Relaxed structures: amorphous SiO2/HfO2 with an oxide layer of 50% Ba and 50% Sm

Each slab has the added oxide between SiO2 below and HfO2 above. Learned potentials melted, quenched and relaxed it. DFT then relaxed only its middle, for up to 12 steps.

A slab (Ba4Hf24O106Si24Sm4), relaxed in r2SCAN:
162
Lattice="10.5 0 0 0 10.5 0 0 0 30" pbc="T T F"
O 3.771 7.743 5.485
O 9.585 5.311 5.588
O 9.465 2.635 5.711
O 9.933 0.17 5.763
O 1.26 6.575 5.762
O 5.697 9.625 5.765
O 1.648 9.165 5.863
O 7.476 1.032 6.126
O 9.752 8.157 6.141
Si 2.315 7.725 6.181
Si 10.224 6.617 6.326
O 6.062 6.858 6.256
Si 5.131 8.196 6.272
Si 9.016 1.282 6.479
O 4.958 1.707 6.462
Si 9.757 3.975 6.516
Si 0.182 9.459 6.479
Si 6.038 0.501 6.588
O 5.662 4.224 6.83
O 0.708 3.971 7.234
Si 4.71 3.021 7.4
O 3.136 3.356 7.428
Si 5.891 5.716 7.43
O 8.655 4.036 7.705
O 2.402 7.455 7.791
O 4.741 8.423 7.843
O 9.818 6.382 7.898
O 6.136 0.165 8.148
O 9.345 1.273 8.1
O 0.458 9.829 8.055
Si 1.774 3.389 8.299
O 4.539 5.926 8.322
O 7.151 5.95 8.419
Si 8.667 5.42 8.539
Si 3.788 7.325 8.598
O 1.317 1.88 8.729
Si 0.189 0.711 8.888
O 5.104 2.772 8.944
Si 6.69 10.388 9.614
O 1.803 4.295 9.654
O 8.028 9.489 9.659
O 9.26 5.304 9.992
O 3.651 7.826 10.138
O 7.044 1.359 10.218
Si 6.05 2.682 10.265
O 10.282 0.105 10.367
O 6.951 4.03 10.521
O 5.608 9.596 10.53
Si 9.17 9.469 10.82
O 9.655 7.912 10.927
Si 4.124 9.138 10.98
O 3.161 10.476 11.054
Si 1.359 4.448 11.227
Si 9.585 6.318 11.196
O 5.259 2.398 11.607
O 0.24 3.297 11.555
O 0.609 5.9 11.596
Si 7.34 4.521 12.053
O 2.59 4.449 12.23
O 8.407 5.772 12.181
O 8.507 9.844 12.264
O 3.985 8.926 12.625
O 8.25 3.218 12.656
Si 3.251 10.461 12.739
Si 9.899 3.079 12.938
O 6.079 4.818 12.959
O 1.75 0 13.328
Sm 6.683 1.273 13.282
Sm 4.276 3.461 13.345
O 10.011 1.511 13.355
O 4.239 0.976 13.479
Si 8.542 9.217 13.857
O 8.365 7.685 14.021
O 10.394 4.055 14.09
Si 0.429 0.46 14.182
Ba 1.829 6.293 14.232
O 10.091 9.568 14.367
O 7.412 10.126 14.585
O 6.07 2.662 14.807
Ba 8.445 5.594 15.205
O 3.475 4.234 15.36
O 0.816 0.921 15.649
O 2.967 7.966 15.569
Ba 5.247 8.806 16.099
Ba 1.192 3.45 16.34
Sm 1.607 9.283 16.529
Sm 5.29 3.861 16.561
O 0.11 6.088 16.589
O 6.466 5.808 16.729
O 3.351 0.115 16.863
O 5.15 2.293 18.414
O 8.612 4.965 18.378
O 1.767 4.979 18.497
Hf 10.344 6.186 18.546
O 8.569 7.474 18.51
O 1.69 7.6 18.502
O 5.362 10.239 18.534
O 1.571 2.211 18.589
O 8.627 2.233 18.617
O 4.862 4.95 18.571
O 5.026 7.507 18.566
O 1.398 10.235 18.597
O 8.63 10.242 18.584
Hf 3.406 0.838 18.677
Hf 6.878 6.168 18.683
Hf 3.319 6.222 19.042
Hf 6.946 0.901 19.052
Hf 10.293 0.935 19.097
Hf 8.62 3.689 20.032
Hf 1.637 3.617 20.101
Hf 5.036 3.577 20.115
O 10.385 4.731 20.133
Hf 1.552 8.838 20.136
Hf 5.173 8.846 20.097
Hf 8.619 8.764 20.096
O 3.381 9.939 20.133
O 6.823 4.712 20.154
O 3.4 2.217 20.484
O 3.324 4.784 20.506
O 6.849 7.463 20.496
O 10.376 7.474 20.459
O 6.922 9.995 20.474
O 10.307 10.012 20.503
O 6.798 2.217 20.561
O 10.358 2.25 20.598
O 3.322 7.488 20.605
O 1.597 3.368 22.224
O 5.103 3.367 22.218
O 8.602 3.368 22.221
O 1.603 8.618 22.234
O 5.104 8.619 22.234
O 8.606 8.621 22.235
O 1.602 0.841 22.421
O 5.102 0.839 22.42
O 8.602 0.84 22.428
O 1.604 6.092 22.422
O 5.104 6.093 22.417
O 8.603 6.095 22.422
Hf 3.352 1.957 22.704
Hf 6.852 1.955 22.706
Hf 10.351 1.958 22.71
Hf 3.354 7.21 22.715
Hf 6.853 7.21 22.714
Hf 10.354 7.211 22.716
Hf 1.602 4.621 23.808
Hf 5.102 4.62 23.802
Hf 8.601 4.619 23.806
Hf 1.602 9.875 23.817
Hf 5.102 9.874 23.817
Hf 8.602 9.872 23.821
O 3.352 0.524 24.238
O 6.849 0.521 24.242
O 10.353 0.523 24.242
O 3.353 3.328 24.173
O 6.851 3.326 24.175
O 10.349 3.328 24.181
O 3.354 5.768 24.236
O 6.85 5.767 24.235
O 10.352 5.768 24.236
O 3.352 8.58 24.188
O 6.854 8.578 24.19
O 10.355 8.58 24.191

A slab (Ba4Hf24O106Si24Sm4), relaxed in r2SCAN:
162
Lattice="10.5 0 0 0 10.5 0 0 0 30" pbc="T T F"
O 0.125 0.099 5.466
O 0.422 7.996 5.524
O 2.744 9.601 5.673
O 8.546 9.056 5.77
O 8.246 1.367 5.89
Si 1.164 9.407 5.932
O 8.871 6.288 6.033
O 7.656 3.997 6.075
Si 9.131 0.048 6.173
Si 9.46 7.758 6.253
O 4.395 0.877 6.623
O 6.388 6.367 6.61
O 4.925 8.612 6.688
Si 7.702 5.45 6.809
Si 7.792 2.586 6.88
Si 3.871 9.848 6.858
O 3.899 6.18 7.33
O 3.931 3.467 7.434
Si 5.206 7.167 7.371
O 6.352 2.299 7.534
O 1.158 9.436 7.543
Si 4.771 2.083 7.666
O 9.299 10.493 7.802
O 9.624 7.905 7.889
O 8.867 2.793 8.091
Si 3.706 4.853 8.266
Si 10.282 9.322 8.35
O 7.91 5.144 8.415
O 3.472 9.816 8.445
O 5.641 7.363 8.936
O 2.251 5.004 8.965
O 4.45 1.598 9.179
Si 8.786 3.986 9.202
O 4.931 4.904 9.422
O 10.191 4.731 9.527
Si 3.994 0.1 9.749
O 10.482 9.455 9.937
Si 1.186 4.514 10.094
O 5.407 9.817 10.108
Si 5.434 6.325 10.158
O 8.021 3.517 10.508
O 1.115 2.928 10.614
O 7.303 0.949 10.896
O 3.093 0.357 11.001
O 6.841 6.422 11.016
O 1.743 7.839 11.019
O 4.129 6.529 11.113
Si 0.316 8.583 11.256
Si 6.395 10.185 11.307
O 1.63 5.263 11.453
O 9.509 7.586 11.462
Si 7.863 2.3 11.609
O 7.3 8.93 11.729
Si 7.896 7.42 11.858
O 9.409 1.921 12.046
Ba 4.16 2.536 11.99
Si 0.366 2.614 12.033
Si 2.945 7.264 11.96
O 5.429 0.123 12.573
O 0.595 9.52 12.572
O 3.871 8.397 12.653
O 1.324 1.6 12.828
O 6.903 2.768 12.786
O 0.193 3.978 12.971
Si 1.572 5.025 13.168
O 2.263 6.564 13.287
O 7.888 6.958 13.391
Si 4.374 9.681 13.426
Si 1.427 0.113 13.468
O 2.757 3.978 13.562
O 3.021 0.013 13.83
Ba 7.217 4.485 14.642
O 5.285 9.307 14.704
O 0.627 0.236 14.87
O 1.073 5.151 14.927
O 5.16 3.352 15.249
Sm 8.602 7.788 15.36
Ba 10.441 2.688 15.484
Sm 3.286 4.255 15.784
Ba 5.909 1.13 15.918
O 0.409 7.631 15.853
O 9.324 5.742 16.241
Si 0.454 6.029 16.169
O 8.08 2.621 16.433
O 6.949 6.629 16.442
Sm 4.956 7.928 16.447
O 8.794 9.642 16.598
O 3.5 6.311 16.698
Sm 0.725 9.662 16.748
O 3.121 9.5 16.763
O 2.162 2.621 16.852
O 1.143 5.568 17.568
Hf 7.933 5.917 18.076
O 6.415 8.703 18.098
O 6.647 4.292 18.154
O 4.296 0.937 18.417
O 6.924 0.892 18.351
O 9.493 0.986 18.382
Hf 8.015 2.673 18.404
O 3.766 4.299 18.495
O 9.265 4.356 18.46
O 9.066 7.733 18.508
Hf 8.139 9.72 18.534
Hf 2.88 2.414 18.652
Hf 2.849 6.235 18.653
O 4.138 7.834 18.674
Hf 3.148 9.648 18.671
O 1.657 0.501 18.834
O 1.534 8.296 18.779
O 6.651 6.274 19.69
O 1.307 2.859 19.8
Hf 5.415 4.403 19.852
Hf 5.663 0.952 20.007
Hf 0.106 1.102 19.998
Hf 0.062 4.474 19.99
Hf 10.498 7.685 19.964
Hf 5.71 8.038 19.984
O 6.656 2.725 20.109
O 1.344 6.035 20.092
O 6.894 9.696 20.34
O 9.725 9.656 20.28
O 4.153 2.599 20.427
O 9.356 2.659 20.445
O 4.147 6.044 20.417
O 4.247 9.71 20.448
O 9.329 6.079 20.492
O 0.085 0.891 22.093
O 5.333 0.89 22.081
O 0.084 4.394 22.094
O 5.333 4.397 22.086
O 0.085 7.888 22.093
O 5.332 7.89 22.083
O 2.806 0.89 22.279
O 8.057 0.891 22.283
O 2.803 4.394 22.273
O 8.058 4.392 22.283
O 2.803 7.887 22.279
O 8.057 7.891 22.285
Hf 3.922 2.643 22.561
Hf 9.175 2.641 22.573
Hf 3.923 6.141 22.566
Hf 9.175 6.143 22.577
Hf 3.921 9.639 22.563
Hf 9.173 9.641 22.575
Hf 1.34 0.889 23.674
Hf 6.583 0.89 23.667
Hf 1.341 4.39 23.674
Hf 6.587 4.391 23.671
Hf 1.338 7.888 23.677
Hf 6.582 7.891 23.671
O 0.044 2.641 24.048
O 5.29 2.642 24.035
O 5.289 6.15 24.044
O 0.046 9.643 24.046
O 5.29 9.642 24.036
O 2.487 2.643 24.09
O 7.731 2.641 24.095
O 0.042 6.147 24.053
O 2.487 6.136 24.097
O 7.731 6.139 24.099
O 2.488 9.638 24.096
O 7.731 9.642 24.099

A slab (Ba4Hf24O106Si24Sm4), relaxed in r2SCAN:
162
Lattice="10.5 0 0 0 10.5 0 0 0 30" pbc="T T F"
O 7.008 1.477 5.486
O 7.602 4.289 5.519
O 7.91 9.407 5.571
O 3.692 1.853 5.686
O 8.846 6.849 5.744
O 3.615 4.779 5.787
O 2.352 7.379 5.862
O 5.194 10.15 5.89
O 0.074 8.82 6.094
Si 6.789 10.482 6.13
O 2.514 9.981 6.188
Si 7.038 2.917 6.256
Si 9.007 8.393 6.297
Si 3.836 0.393 6.44
Si 3.943 3.288 6.441
Si 7.943 5.652 6.391
Si 2.973 6.073 6.609
Si 1.629 8.667 6.582
O 6.534 6.389 6.704
O 5.534 3.272 6.796
O 8.116 2.613 7.422
O 1.665 5.462 7.36
O 4.109 6.675 7.615
O 2.869 3.189 7.67
O 8.678 5.124 7.755
O 6.96 10.434 7.751
O 8.649 8.45 7.895
O 3.984 0.674 8.046
O 0.127 3.354 7.974
Si 5.672 6.67 8.035
Si 1.584 4.051 8.138
O 1.655 8.47 8.209
Si 9.042 3.619 8.27
O 6.181 8.06 8.73
Si 7.398 9.168 8.671
O 5.913 5.393 9.003
Si 3.844 0.497 9.647
Si 1.642 8.944 9.739
O 8.709 3.423 9.849
O 1.783 4.11 9.764
O 3.13 9.601 10.042
O 0.495 9.918 10.135
O 3.029 1.774 10.175
O 7.609 9.753 10.162
O 5.314 0.551 10.361
O 1.488 7.528 10.547
Si 6.104 5.314 10.588
Si 2.196 2.962 10.863
O 6.249 3.725 10.936
Si 7.749 3.116 11.102
O 7.479 6.035 11.083
Si 6.663 0.173 11.153
O 4.764 5.919 11.27
O 7.617 1.544 11.432
O 10.142 5.837 11.6
O 1.062 2.393 11.818
O 3.296 3.744 11.861
Si 0.951 6.817 11.867
Ba 10.127 0.118 12.186
Si 3.666 5.258 12.248
Si 8.636 5.643 12.2
O 8.304 3.981 12.421
O 2.284 6.043 12.453
O 6.522 9.976 12.567
O 0.427 7.883 12.968
O 8.319 6.461 13.547
O 4.471 5.172 13.702
Ba 1.831 3.114 14.136
Sm 6.46 8.838 14.444
O 4.994 2.235 14.498
O 0.291 5.337 14.462
Sm 6.597 3.754 14.568
O 8.725 9.053 14.573
O 0.617 0.795 14.673
Hf 9.934 7.522 14.675
O 4.492 7.628 14.915
Si 4.558 6.035 15.118
O 8.73 3.655 15.367
Si 9.925 4.732 15.683
O 5.993 5.58 15.726
O 0.871 8.746 15.669
Si 1.234 10.377 15.829
O 2.862 10.385 16.032
Ba 8.701 0.97 16.116
O 3.312 5.651 16.061
O 5.875 10.414 16.07
Hf 4.548 1.543 16.214
O 9.297 6.163 16.214
O 3.013 2.741 16.564
O 7.039 8.33 16.604
Sm 2.838 7.988 16.68
O 0.414 3.984 16.766
O 6.161 2.712 16.878
O 0.452 0.351 17.227
Hf 2.332 4.401 17.461
Sm 7.524 6.431 17.53
O 1.496 6.344 17.703
Hf 6.221 9.524 17.885
O 4.503 8.331 18.205
O 5.032 0.862 18.447
O 7.919 10.451 18.501
O 4.289 4.374 18.554
O 7.362 4.594 18.723
O 9.388 7.353 18.727
O 1.756 8.857 18.746
Hf 5.993 3.262 18.804
Hf 0.707 0.051 19.178
O 1.817 4.119 19.413
Hf 0.909 7.175 19.358
O 6.698 7.704 19.384
Ba 9.635 4.011 19.573
O 2.312 0.928 19.778
O 10.046 1.527 19.985
O 7.167 2.269 20.108
O 2.836 6.606 20.091
Hf 4.622 7.678 20.111
Hf 4.141 0.862 20.238
Hf 8.227 0.709 20.378
Hf 3.484 4.627 20.379
Hf 8.524 7.935 20.453
O 4.646 2.755 20.646
O 10.217 9.288 20.564
O 5.162 5.867 20.838
O 10.294 6.24 20.844
O 4.824 9.555 20.776
O 7.547 9.514 21.066
O 3.808 0.78 22.448
O 9.058 0.763 22.448
O 3.809 4.274 22.442
O 9.058 4.263 22.442
O 3.808 7.782 22.445
O 9.058 7.766 22.446
O 1.088 0.773 22.644
O 6.338 0.771 22.641
O 1.087 4.271 22.644
O 6.337 4.271 22.638
O 1.086 7.775 22.645
O 6.337 7.774 22.64
Hf 5.222 2.521 22.927
Hf 10.473 2.52 22.929
Hf 5.226 6.022 22.923
Hf 10.475 6.02 22.929
Hf 5.221 9.523 22.93
Hf 10.472 9.523 22.932
Hf 2.558 0.776 24.035
Hf 7.807 0.766 24.032
Hf 2.563 4.273 24.03
Hf 7.81 4.266 24.028
Hf 2.56 7.776 24.032
Hf 7.809 7.766 24.031
O 3.856 2.529 24.404
O 9.103 2.514 24.401
O 3.859 6.026 24.396
O 9.107 6.01 24.401
O 3.854 9.527 24.405
O 9.102 9.511 24.406
O 1.413 2.525 24.46
O 6.661 2.519 24.455
O 1.418 6.025 24.455
O 6.665 6.019 24.452
O 1.411 9.528 24.461
O 6.66 9.519 24.459

A slab (Ba4Hf24O106Si24Sm4), relaxed in r2SCAN:
162
Lattice="10.5 0 0 0 10.5 0 0 0 30" pbc="T T F"
O 0.666 5.363 5.424
O 9.705 2.914 5.506
O 2.442 7.147 5.794
O 10.183 0.298 5.933
O 4.953 0.424 5.865
O 7.594 1.298 5.944
O 0.193 8.203 6.03
O 2.316 9.972 6.031
Si 10.303 4.247 6.24
Si 0.956 6.766 6.247
Si 9.18 1.547 6.283
O 4.221 5.457 6.272
O 5.508 2.968 6.4
Si 6.073 1.426 6.547
O 6.653 5.391 6.538
O 4.506 8.368 6.493
Si 0.749 9.684 6.496
Si 3.874 9.891 6.567
O 9.153 5.271 6.699
Si 3.725 6.947 6.73
Si 5.353 4.503 6.917
Si 7.882 5.614 7.543
O 0.578 3.699 7.561
O 0.909 6.389 7.847
O 9.308 1.839 7.881
O 6.154 0.969 8.113
O 0.769 9.697 8.13
O 3.804 10.355 8.132
O 7.91 7.113 8.194
O 3.369 6.848 8.326
O 5.13 4.514 8.538
Si 10.492 2.656 8.656
O 7.689 4.542 8.764
O 1.204 1.643 9.034
Si 2.011 6.292 9.032
Si 4.909 0.551 9.081
O 5.93 9.031 9.248
O 2.527 4.761 9.389
Si 6.954 7.829 9.381
Si 0.896 0.051 9.529
Si 6.323 4.888 9.605
O 10.154 3.704 9.922
O 6.238 6.446 10
O 1.006 6.418 10.328
O 8.188 8.232 10.344
O 9.992 10.283 10.354
O 4.991 0.812 10.588
O 2.063 10.332 10.612
Si 0.23 5 10.83
O 3.719 2.907 10.917
O 6.234 3.923 10.905
Si 2.824 4.239 10.874
Si 8.956 9.286 11.252
O 1.414 4.221 11.68
Si 4.911 3.667 11.784
O 3.956 5.075 11.778
O 9.581 5.556 11.776
O 7.967 10.259 12.045
O 9.834 8.296 12.225
Si 2.455 10.396 12.242
Ba 9.588 1.86 12.319
O 3.344 9.073 12.443
Sm 5.562 10.049 12.444
O 3.437 1.065 12.879
Si 9.613 6.823 12.887
O 1.14 0.256 13.135
O 5.193 3.207 13.273
O 5.808 8.003 13.428
O 8.122 6.595 13.52
Ba 3.122 6.906 13.598
O 7.794 2.869 13.682
O 0.251 6.55 13.97
O 6.178 0.856 14.206
Si 6.35 2.481 14.242
O 0.415 2.712 14.318
Hf 2.109 1.811 14.37
Si 6.911 7.327 14.373
Ba 9.145 4.398 15.206
O 6.257 6.189 15.384
O 7.681 8.399 15.358
O 2.819 3.561 15.525
O 6.116 3.01 15.743
Sm 7.421 0.088 16.103
O 3.279 6.625 16.103
O 2.211 1.088 16.152
Ba 0.069 8.1 16.234
Sm 4.65 4.586 16.411
O 9.535 0.022 16.667
O 9.061 6.125 17.088
Hf 2.005 2.802 17.247
O 6.019 9.453 17.346
Sm 6.877 7.316 17.37
Si 3.15 7.191 17.625
O 3.352 8.774 17.857
O 3.679 3.341 18.175
O 0.567 3.852 18.33
O 4.457 6.315 18.327
O 1.721 6.774 18.269
O 1.04 1.322 18.446
O 8.353 8.783 18.436
O 7.693 0.917 18.508
O 7.966 3.679 18.494
O 0.765 9.2 18.549
Hf 9.652 10.445 18.662
O 4.305 0.772 18.795
Hf 9.251 5.171 18.82
Hf 2.494 10.335 18.919
Hf 6.067 10.375 19.106
O 7.456 6.28 19.298
Hf 7.879 2.506 20.047
O 9.625 1.45 20.124
Hf 4.26 2.444 20.14
Hf 0.751 2.652 20.128
O 9.895 6.661 20.081
Hf 1.104 7.767 20.11
Hf 8.186 7.882 20.246
Hf 4.085 5.594 20.26
O 2.482 1.539 20.407
O 6.101 1.549 20.411
O 5.62 4.168 20.528
O 6.367 9.024 20.493
O 9.566 3.935 20.612
O 2.812 4.069 20.573
O 2.422 9.346 20.586
O 9.677 9.254 20.616
O 2.629 6.687 20.757
O 0.84 2.768 22.273
O 4.342 2.765 22.269
O 7.841 2.769 22.268
O 0.848 8.018 22.255
O 4.342 8.017 22.266
O 7.841 8.019 22.259
O 0.846 0.048 22.452
O 4.347 0.044 22.465
O 7.844 0.046 22.459
O 0.848 5.293 22.458
O 4.345 5.293 22.459
O 7.845 5.296 22.456
Hf 6.095 4.179 22.748
Hf 2.594 9.43 22.744
Hf 6.096 9.431 22.75
Hf 9.595 9.434 22.738
Hf 2.596 4.177 22.752
Hf 9.594 4.181 22.753
Hf 0.848 6.77 23.842
Hf 4.346 6.764 23.849
Hf 7.846 6.769 23.844
Hf 0.844 1.513 23.853
Hf 4.346 1.516 23.854
Hf 7.845 1.518 23.852
O 2.595 2.81 24.228
O 6.093 2.81 24.223
O 9.588 2.813 24.23
O 2.59 8.062 24.219
O 6.098 8.059 24.221
O 9.596 8.064 24.209
O 2.591 0.367 24.273
O 6.098 0.368 24.28
O 9.597 0.369 24.27
O 2.597 5.619 24.274
O 6.096 5.617 24.272
O 9.597 5.624 24.272

A slab (Ba4Hf24O106Si24Sm4), relaxed in r2SCAN:
162
Lattice="10.5 0 0 0 10.5 0 0 0 30" pbc="T T F"
O 9.567 7.525 5.373
O 6.724 8.22 5.351
O 1.742 6.793 5.829
O 4.538 7.1 5.872
Si 8.147 7.855 6.141
Si 5.357 8.448 6.29
Si 0.199 6.823 6.351
O 7.968 3.675 6.521
O 10.166 5.298 6.601
Si 3.17 6.574 6.601
O 4.016 9.436 6.632
O 6.979 1.038 6.814
O 5.403 3.307 6.801
O 3.407 5.007 6.853
O 8.493 9.266 6.923
O 7.877 6.436 6.986
Si 6.842 2.643 7.149
Si 8.683 5.002 7.207
O 6.141 8.973 7.647
Si 7.304 10.127 7.635
Si 4.506 4.257 7.768
O 0.11 7.643 7.753
O 3.148 7.397 8.005
Si 3.329 9.028 8.08
O 1.824 9.548 8.33
O 5.345 5.358 8.681
O 6.963 2.756 8.759
O 3.683 3.305 8.779
O 8.854 4.557 8.78
Si 0.592 8.653 8.917
O 7.638 0.006 9.161
O 9.391 1.949 9.407
O 4.172 9.455 9.396
O 10.077 9.801 9.4
Si 8.37 3.194 9.455
Si 9.01 0.428 9.881
O 3.585 1.121 10.159
O 1.007 7.82 10.228
Si 3.798 2.67 10.26
Si 5.189 5.834 10.272
O 5.56 7.377 10.457
O 3.639 5.627 10.68
Si 4.023 10.209 10.818
O 5.275 2.785 10.914
O 8.025 3.49 10.975
O 2.688 3.294 11.278
O 1.089 5.383 11.3
O 6.095 5.067 11.435
O 8.725 0.579 11.473
Si 0.616 6.929 11.534
O 5.515 9.823 11.49
Si 6.531 3.505 11.605
Si 2.598 4.879 11.666
O 9.508 6.983 11.69
Si 5.728 8.213 11.85
O 3.048 10.031 12.056
O 7.214 7.927 12.365
Si 8.257 1.484 12.819
O 6.913 2.49 12.842
O 1.314 7.534 12.841
Si 8.515 7.192 12.961
O 4.712 7.871 13.045
Ba 0.759 10.132 12.977
O 2.832 5.085 13.238
O 9.571 2.156 13.378
O 7.642 0.249 13.733
O 8.361 5.855 13.817
O 9.133 8.441 13.867
Ba 4.754 10.436 14.246
Ba 0.776 3.712 14.344
Sm 3.022 7.131 14.268
Si 8.476 9.701 14.667
O 2.245 9.749 14.989
O 5.825 3.795 15.267
O 9.688 10.451 15.36
O 3.169 3.17 15.58
Sm 7.832 4.673 15.628
O 7.298 9.188 15.676
Si 4.468 4.099 16.011
O 4.244 8.376 15.959
O 4.075 5.683 16.05
O 10.145 4.959 16.234
O 6.839 6.654 16.354
O 1.579 7.375 16.405
Si 7.586 8.034 16.803
Hf 2.507 9.177 16.823
O 8.679 2.702 16.86
O 9.156 8.023 17.069
O 3.519 0.508 17.158
Hf 4.948 7.104 17.292
Sm 9.727 0.618 17.443
O 0.85 2.33 17.403
Hf 2.801 2.274 17.38
Hf 0.05 6.547 17.37
O 4.539 3.541 17.602
O 6.624 8.405 18.08
Hf 9.671 3.669 18.215
O 8.705 5.509 18.267
O 1.107 9.909 18.305
O 3.759 8.163 18.544
O 0.917 4.9 18.654
O 7.943 0.26 18.854
O 4.761 5.774 18.869
O 0.489 7.392 19.213
O 3.133 2.473 19.41
Ba 4.544 0.069 19.588
O 9.893 2.006 19.624
O 8.045 3.555 19.604
Hf 4.696 3.836 19.667
Hf 7.546 8.971 19.938
O 5.896 2.326 19.996
O 8.569 7.384 20.141
Hf 8.02 5.507 20.24
Hf 0.999 9.136 20.165
Hf 7.789 1.634 20.319
Hf 1.149 5.929 20.369
Hf 4.302 6.939 20.48
O 5.833 8.075 20.546
Sm 1.306 2.128 20.631
O 2.936 4.911 20.809
O 2.413 7.615 20.799
O 9.897 4.989 20.946
O 6.058 5.059 20.883
O 9.773 9.887 20.861
O 2.343 10.479 20.853
O 6.627 10.455 20.993
O 0.982 6.311 22.547
O 4.477 6.314 22.549
O 7.977 6.316 22.547
O 0.973 1.062 22.555
O 4.485 1.063 22.552
O 7.978 1.069 22.552
O 0.979 3.782 22.743
O 4.478 3.784 22.739
O 7.978 3.789 22.747
O 0.976 9.034 22.744
O 4.478 9.036 22.748
O 7.977 9.039 22.743
Hf 2.728 4.9 23.03
Hf 6.227 4.902 23.029
Hf 9.729 4.9 23.03
Hf 2.727 10.148 23.035
Hf 6.228 10.154 23.037
Hf 9.727 10.154 23.036
Hf 0.977 2.315 24.138
Hf 4.479 2.316 24.134
Hf 7.978 2.316 24.138
Hf 0.977 7.561 24.133
Hf 4.477 7.563 24.136
Hf 7.976 7.566 24.131
O 2.73 1.019 24.504
O 6.232 1.021 24.512
O 9.725 1.02 24.513
O 2.728 6.267 24.505
O 6.227 6.27 24.504
O 9.73 6.27 24.501
O 2.729 3.461 24.56
O 6.225 3.464 24.559
O 9.729 3.463 24.561
O 2.724 8.71 24.563
O 6.228 8.712 24.562
O 9.726 8.711 24.56

A slab (Ba4Hf24O106Si24Sm4), relaxed in r2SCAN:
162
Lattice="10.5 0 0 0 10.5 0 0 0 30" pbc="T T F"
O 8.241 4.316 5.444
O 5.349 4.508 5.577
O 0.232 5.026 5.564
O 10.277 2.437 5.966
O 2.716 5.594 5.977
O 0.695 7.567 6.034
Si 9.689 3.949 6.15
O 0.072 10.287 6.212
Si 6.854 4.629 6.259
O 8.18 1.117 6.406
Si 1.188 6.043 6.381
O 2.595 9.152 6.393
Si 3.985 4.705 6.502
O 5.634 1.477 6.626
O 3.477 3.138 6.741
Si 0.996 9.025 6.701
Si 9.772 1.103 6.764
O 6.851 6.189 6.769
O 5.046 8.304 7.205
Si 7.044 1.832 7.321
Si 4.295 1.884 7.438
O 6.988 3.467 7.41
Si 3.743 9.258 7.542
Si 5.669 6.847 7.708
O 3.729 0.395 7.756
O 9.613 4.097 7.777
O 4.532 5.652 7.753
O 0.929 5.877 7.992
O 0.747 9.041 8.311
O 9.845 1.242 8.416
O 7.288 1.22 8.817
O 4.702 2.615 8.823
Si 10.188 5.199 8.815
O 3.22 8.6 8.935
O 8.946 6.193 9.1
O 6.398 7.083 9.133
Si 1.719 8.598 9.543
Si 8.729 1.083 9.608
O 2.876 4.537 9.586
Si 3.602 3.108 9.937
O 2.536 1.881 9.955
Si 7.657 6.562 10.029
O 0.394 4.821 10.227
O 1.705 7.121 10.275
O 8.643 10.16 10.313
Si 1.865 5.478 10.492
O 1.708 9.814 10.583
O 9.082 2.139 10.81
O 8.013 7.787 10.94
O 7.149 5.378 10.994
Si 2.209 0.777 11.114
O 4.226 3.336 11.431
Si 8.488 9.162 11.594
O 0.949 1.436 11.905
O 2.495 5.33 11.988
O 3.453 0.522 12.086
O 10.018 8.916 12.072
Si 9.981 2.117 12.201
Ba 3.882 8.367 12.221
Si 3.81 4.498 12.54
O 5.016 5.59 12.52
Si 6.661 5.323 12.578
O 7.373 9.578 12.682
O 10.166 3.487 12.958
O 7.134 3.901 13.144
O 9.297 1.041 13.24
Ba 6.23 1.513 13.26
O 7.346 6.452 13.505
Si 0.103 8.293 13.472
O 10.245 6.755 13.625
O 1.649 8.691 13.708
O 3.556 3.829 13.962
Sm 9.101 4.97 14.244
Ba 2.239 1.21 14.336
O 4.892 8.579 14.37
O 9.619 9.158 14.545
Si 9.303 0.252 14.68
Sm 6.989 8.43 14.786
O 7.795 0.375 15.267
O 4.73 1.828 15.603
O 5.561 5.052 15.591
O 10.312 0.932 15.759
Ba 2.893 7.785 15.905
Hf 4.143 3.736 15.993
O 0.293 5.615 16.052
O 2.076 3.015 16.335
O 8.099 3.762 16.307
O 8.279 6.569 16.327
O 2.897 10.297 16.398
Si 9.809 6.603 16.925
O 6.13 9.274 16.96
Hf 4.724 0.374 17.111
Hf 6.862 5.097 17.08
O 3.089 5.3 17.084
Sm 8.404 1.687 17.153
O 10.347 8.102 17.204
Hf 1.25 4.385 17.457
Sm 1.376 0.853 17.71
O 6.278 1.436 17.924
O 5.255 3.875 17.876
O 10.447 2.876 18.041
O 5.472 6.599 17.982
O 3.488 1.617 18.338
O 10.002 5.804 18.339
Hf 6.098 8.282 18.725
O 4.345 9.52 18.721
O 9.673 0.337 18.765
Hf 3.996 5.451 18.989
Hf 10.036 8.901 19.027
O 8.057 7.877 19.142
O 1.504 9.433 19.117
O 2.364 4.102 19.233
O 7.391 4.946 19.167
O 2.824 6.999 19.302
O 8.068 2.326 19.509
Hf 6.141 2.702 19.457
Hf 9.961 2.51 19.919
Hf 8.858 6.019 20.02
O 1.311 1.542 20.087
Hf 3.131 2.423 20.119
Hf 3.171 8.748 20.056
O 4.773 4.097 20.401
O 4.991 1.34 20.468
O 10.07 4.379 20.524
O 10.236 7.632 20.53
O 5.097 7.875 20.488
O 3.686 2.577 22.145
O 8.936 2.57 22.146
O 3.685 6.072 22.145
O 8.935 6.074 22.145
O 3.684 9.57 22.144
O 8.934 9.573 22.146
O 0.966 2.571 22.341
O 6.214 2.572 22.343
O 0.963 6.067 22.342
O 6.214 6.073 22.341
O 0.961 9.57 22.342
O 6.215 9.572 22.342
Hf 5.102 0.821 22.626
Hf 10.35 0.822 22.628
Hf 5.1 4.322 22.628
Hf 10.35 4.319 22.629
Hf 5.1 7.823 22.627
Hf 10.349 7.819 22.628
Hf 2.438 2.571 23.732
Hf 7.688 2.571 23.732
Hf 2.437 6.069 23.732
Hf 7.686 6.072 23.731
Hf 2.436 9.569 23.729
Hf 7.688 9.572 23.733
O 3.734 0.823 24.097
O 8.985 0.825 24.103
O 3.734 4.324 24.104
O 8.982 4.322 24.1
O 3.735 7.821 24.102
O 8.985 7.822 24.104
O 1.293 0.821 24.155
O 6.542 0.821 24.157
O 1.291 4.319 24.158
O 6.541 4.323 24.156
O 1.293 7.819 24.152
O 6.543 7.824 24.155
